Relaxed structures from a DFT study of W in place of Hf at the 180° domain wall on (010) in polar orthorhombic (Pca21) Hf0.5Zr0.5O2

They can include metastable forms and reference structures, such as a clean host or a free molecule. Learned potentials proposed many of the starting structures, and made any amorphous part.

The defect with the wall at one place (Hf35O144WZr36, charge +2), relaxed in r2SCAN+rVV10:
216
Lattice="5.0629 5.2509 0 -5.0629 5.2509 0 -0.0001 0.0004 45.5355" pbc="T T T"
O -3.785 6.343 0.006
O 1.278 6.343 0.006
Hf 0.064 2.563 1.212
Zr -2.44 5.351 1.233
Zr 2.623 5.351 1.233
Hf 0.064 7.814 1.212
O 1.779 1.945 2.237
O 1.779 7.196 2.237
O -0.744 0.805 2.271
O -0.744 6.056 2.271
O -0.833 3.463 2.793
O -3.363 4.535 2.842
O 1.7 4.535 2.842
O -0.833 8.714 2.793
Zr -2.546 2.791 3.883
Zr 2.517 2.79 3.883
Hf -0.018 5.123 3.895
Hf -0.018 10.374 3.895
O -1.265 1.439 4.898
O -3.809 6.469 4.895
O 1.253 6.469 4.895
O -1.265 6.69 4.898
O 1.26 3.85 5.259
O -1.253 4.055 5.256
O 3.81 4.055 5.256
O 1.26 9.101 5.258
Hf -0.005 2.476 6.238
Zr -2.537 5.419 6.246
Zr 2.526 5.419 6.246
Hf -0.005 7.727 6.238
O 1.809 1.956 7.237
O 1.809 7.207 7.236
O -0.709 5.981 7.262
O 4.354 5.981 7.263
O -0.709 3.347 7.945
O -0.71 8.598 7.945
O -3.248 4.585 7.974
O 1.814 4.585 7.974
Zr -2.545 2.791 8.923
Zr 2.518 2.792 8.923
Hf -0.015 5.084 8.929
Hf -0.015 10.335 8.929
O -1.282 1.395 9.932
O -3.827 6.476 9.93
O 1.236 6.477 9.928
O -1.282 6.646 9.931
O 1.255 3.846 10.327
O -1.26 4.023 10.326
O 3.803 4.024 10.326
O 1.255 9.097 10.327
Hf -0.018 2.453 11.262
Zr -2.549 5.406 11.269
Zr 2.512 5.406 11.269
Hf -0.019 7.703 11.261
O 1.804 1.937 12.28
O -0.712 5.963 12.303
O 4.347 5.966 12.307
O 1.804 7.189 12.278
O -0.692 3.32 13
O -3.233 4.573 13.026
O 1.831 4.576 13.027
O -0.695 8.571 12.999
Zr -2.534 2.774 13.947
Zr 2.525 2.776 13.949
Hf -0.007 5.067 13.956
Hf -0.008 10.314 13.954
O -1.279 1.376 14.989
O -3.829 6.456 14.977
O 1.237 6.461 14.979
O -1.282 6.629 14.975
O 1.268 3.824 15.374
O -1.245 4.009 15.373
O 3.819 4.014 15.379
O 1.269 9.072 15.37
Hf -0.011 2.437 16.29
Zr -2.548 5.382 16.294
Zr 2.519 5.391 16.3
Hf -0.013 7.692 16.29
O 1.795 1.905 17.329
O 1.785 7.158 17.347
O -0.735 5.964 17.352
O 4.318 5.977 17.407
O -0.68 3.305 18.038
O -0.686 8.559 18.045
O -3.226 4.539 18.064
O 1.841 4.548 18.057
Zr -2.491 2.744 18.985
Zr 2.554 2.749 18.961
Hf 0.013 5.064 18.96
Hf 0.024 10.294 19.001
O -3.808 6.427 20.021
O 1.251 6.415 20.032
O -1.262 6.636 20.044
O -1.257 1.395 20.178
O 1.295 3.79 20.381
O 3.859 4.03 20.45
O -1.204 4.053 20.384
O 1.312 9.018 20.404
Zr 2.483 5.343 21.343
Zr -2.527 5.379 21.317
Hf 0.017 7.665 21.35
Hf 0.03 2.506 21.363
O 1.721 1.827 22.398
O 1.725 7.044 22.448
O -0.861 6.006 22.495
O 4.287 5.922 22.727
O -0.827 3.291 23.01
O 1.724 4.448 22.993
O -3.447 4.458 23.01
O -0.705 8.554 23.065
Zr 2.526 2.707 24.018
Hf 0.023 5.044 24.036
W 0.08 10.187 24.003
Zr -2.518 2.642 24.111
O -4.035 6.155 25.016
O 3.763 4.357 25.169
O 1.116 6.291 25.221
O 1.097 8.839 25.247
O 1.161 3.567 25.297
O -1.403 4.263 25.279
O -1.496 6.857 25.37
O -1.474 1.641 25.497
Hf -0.213 2.776 26.649
Zr -2.68 5.279 26.61
Zr 2.382 5.326 26.607
Hf -0.173 7.895 26.618
O 3.319 3.584 27.547
O 0.788 4.426 27.635
O 0.759 9.652 27.577
O -1.757 3.638 27.668
O 1.111 1.685 27.795
O -1.42 6.279 27.926
O 1.107 6.953 27.896
O 3.605 6.28 28
Hf 0.005 0.155 29.177
Hf -0.002 5.424 29.217
Zr -2.536 7.826 29.154
Zr 2.542 7.798 29.237
O 1.205 3.819 30.183
O -1.308 4.165 30.207
O 3.747 4.157 30.153
O 1.201 9.07 30.181
O -3.802 6.481 30.405
O -1.259 1.488 30.514
O 1.252 6.481 30.473
O -1.272 6.765 30.455
Hf -0.032 2.836 31.593
Zr 2.506 5.146 31.597
Zr -2.584 5.166 31.596
Hf -0.038 8.074 31.584
O -1.831 3.364 32.522
O 3.235 3.357 32.509
O -4.38 4.575 32.531
O 0.702 4.571 32.546
O 0.771 1.901 33.163
O -1.758 6.007 33.202
O 3.292 6 33.219
O 0.751 7.171 33.181
Hf 0.011 0.2 34.273
Hf 0.016 5.453 34.272
Zr -2.516 7.761 34.267
Zr 2.544 7.763 34.266
O 1.244 3.874 35.198
O -1.271 4.08 35.199
O 3.792 4.076 35.197
O 1.242 9.129 35.196
O -1.235 1.441 35.584
O -3.782 6.512 35.576
O 1.28 6.511 35.583
O -1.238 6.692 35.583
Hf 0.007 2.826 36.612
Zr -2.527 5.123 36.619
Zr 2.536 5.122 36.619
Hf 0.007 8.076 36.612
O -1.819 3.327 37.55
O -1.818 8.577 37.55
O -4.358 4.565 37.577
O 0.706 4.565 37.579
O 0.722 1.922 38.254
O -1.796 5.962 38.281
O 3.266 5.962 38.281
O 0.721 7.175 38.256
Hf 0.011 0.183 39.302
Hf 0.011 5.434 39.303
Zr -2.52 7.745 39.296
Zr 2.542 7.745 39.296
O 1.251 3.854 40.265
O -1.263 4.063 40.263
O 3.8 4.063 40.263
O 1.251 9.105 40.264
O -1.241 1.44 40.627
O -3.786 6.474 40.624
O 1.277 6.475 40.624
O -1.241 6.691 40.627
Hf 0.024 2.788 41.647
Hf 0.024 8.039 41.647
Zr -2.512 5.121 41.66
Zr 2.551 5.121 41.66
O -1.71 3.365 42.672
O -4.239 4.461 42.72
O 0.823 4.461 42.72
O -1.709 8.616 42.672
O 0.762 1.859 43.257
O -1.761 5.963 43.289
O 3.302 5.963 43.289
O 0.761 7.11 43.257
Hf -0.042 0.097 44.332
Zr 2.464 2.558 44.314
Hf -0.042 5.348 44.332
Zr 2.464 7.809 44.314
O -1.243 1.566 45.52
O 1.255 3.795 45.524
O -1.259 4.115 45.524
O 3.804 4.115 45.524
O -1.243 6.817 45.52
O 1.255 9.046 45.524
